Relaxed point defects in LuFe2Si2 (I4/mmm)

Each is one defect in a periodic cell, named by the atoms that it adds and removes. Nearby atoms may have rearranged, and its site needn't be the most stable one. Unless it was free, the lattice is the bulk crystal's, which may come from another functional.

One interstitial H atom (Fe4HLu2Si4, net moment 9.9 μB), relaxed in r2SCAN with the lattice free:
11
Lattice="-3.7854 3.8461 0 7.5725 0.0016 0 -5.6781 5.7691 -5.2061" pbc="T T T"
H -3.742 5.852 -4.283
Si -7.519 7.709 -4.046
Si -3.751 7.842 -4.046
Fe -3.742 5.852 -2.657
Fe -1.85 3.929 -2.609
Fe 1.937 3.93 -2.617
Fe 0.044 5.853 -2.606
Si -1.839 2.004 -1.197
Si 1.926 2.008 -1.197
Lu 0.029 0.071 -0.049
Lu 3.842 0.095 -0.049
